Relaxed crystal structures

Y2Cl3 (C2/m), relaxed in r2SCAN+rVV10:
{"group": "C2/m", "cell": {"a": 15.033, "b": 3.829, "c": 10.037, "beta": 117.71}, "sites": [["Y", "4i", 0.0894, 0, 0.4481], ["Y", "4i", 0.3629, 0, 0.2067], ["Cl", "4i", 0.1581, 0, 0.0112], ["Cl", "4i", 0.2702, 0, 0.3825], ["Cl", "4i", 0.4508, 0, 0.7685]]}

LiYCl2 (P63/mmc), relaxed in r2SCAN+rVV10:
{"group": "P6_3/mmc", "cell": {"a": 3.548, "c": 14.195}, "sites": [["Li", "2a", 0, 0, 0], ["Y", "2d", "1/3", "2/3", 0.75], ["Cl", "4f", "1/3", "2/3", 0.1027]]}

CsYBr3 (P63/mmc), relaxed in r2SCAN+rVV10:
{"group": "P6_3/mmc", "cell": {"a": 7.895, "c": 6.409}, "sites": [["Cs", "2c", "1/3", "2/3", 0.25], ["Y", "2a", 0, 0, 0], ["Br", "6h", 0.8256, 0.6512, 0.25]]}

CsYI3 (P63/mmc), relaxed in r2SCAN+rVV10:
{"group": "P6_3/mmc", "cell": {"a": 8.511, "c": 6.764}, "sites": [["Cs", "2c", "1/3", "2/3", 0.25], ["Y", "2a", 0, 0, 0], ["I", "6h", 0.8249, 0.6498, 0.25]]}

YPS (P21/m), relaxed in r2SCAN+rVV10:
{"group": "P2_1/m", "cell": {"a": 3.781, "b": 3.681, "c": 8.406, "beta": 88.61}, "sites": [["Y", "2e", 0.2659, 0.25, 0.2826], ["S", "2e", 0.2429, 0.25, 0.626], ["P", "2e", 0.8089, 0.25, 0.0053]]}

YS2 (P4/nmm), relaxed in r2SCAN:
{"group": "P4/nmm", "origin": 2, "cell": {"a": 3.861, "c": 7.954}, "sites": [["Y", "2c", 0.25, 0.25, 0.2738], ["S", "2a", 0.75, 0.25, 0], ["S", "2c", 0.25, 0.25, 0.6319]]}

YScCl3 (C2/m), relaxed in r2SCAN+rVV10:
{"group": "C2/m", "cell": {"a": 15.176, "b": 3.644, "c": 10.036, "beta": 119.12}, "sites": [["Sc", "4i", 0.0819, 0, 0.4548], ["Y", "4i", 0.3652, 0, 0.2117], ["Cl", "4i", 0.1576, 0, 0.0129], ["Cl", "4i", 0.2807, 0, 0.3893], ["Cl", "4i", 0.448, 0, 0.7508]]}

YZrSCl2 (C2/m), relaxed in r2SCAN:
{"group": "C2/m", "cell": {"a": 14.113, "b": 3.74, "c": 9.988, "beta": 115.4}, "sites": [["Zr", "4i", 0.0988, 0, 0.46], ["Y", "4i", 0.3634, 0, 0.2094], ["Cl", "4i", 0.1496, 0, 0.0023], ["S", "4i", 0.2757, 0, 0.3881], ["Cl", "4i", 0.4406, 0, 0.7504]]}

LuYCl3 (C2/m), relaxed in r2SCAN+rVV10:
{"group": "C2/m", "cell": {"a": 15.004, "b": 3.741, "c": 10.024, "beta": 118.26}, "sites": [["Lu", "4i", 0.0861, 0, 0.4517], ["Y", "4i", 0.3638, 0, 0.2094], ["Cl", "4i", 0.1571, 0, 0.0123], ["Cl", "4i", 0.2732, 0, 0.386], ["Cl", "4i", 0.4479, 0, 0.7601]]}

LuY2ScCl6 (Cm), relaxed in r2SCAN+rVV10:
{"group": "Cm", "cell": {"a": 15.065, "b": 3.695, "c": 10.026, "beta": 118.62}, "sites": [["Lu", "2a", 0.086, 0, 0.452], ["Sc", "2a", 0.9175, 0, 0.5456], ["Y", "2a", 0.3636, 0, 0.2106], ["Y", "2a", 0.6346, 0, 0.7895], ["Cl", "2a", 0.1563, 0, 0.0128], ["Cl", "2a", 0.842, 0, 0.9882], ["Cl", "2a", 0.279, 0, 0.3906], ["Cl", "2a", 0.726, 0, 0.6159], ["Cl", "2a", 0.4472, 0, 0.7501], ["Cl", "2a", 0.5517, 0, 0.2388]]}

YScBrCl2 (C2/m), relaxed in r2SCAN+rVV10:
{"group": "C2/m", "cell": {"a": 16.313, "b": 3.669, "c": 10.768, "beta": 123.53}, "sites": [["Sc", "4i", 0.0763, 0, 0.4624], ["Y", "4i", 0.3629, 0, 0.2139], ["Cl", "4i", 0.1604, 0, -0.0021], ["Br", "4i", 0.2729, 0, 0.3736], ["Cl", "4i", 0.4567, 0, 0.7345]]}
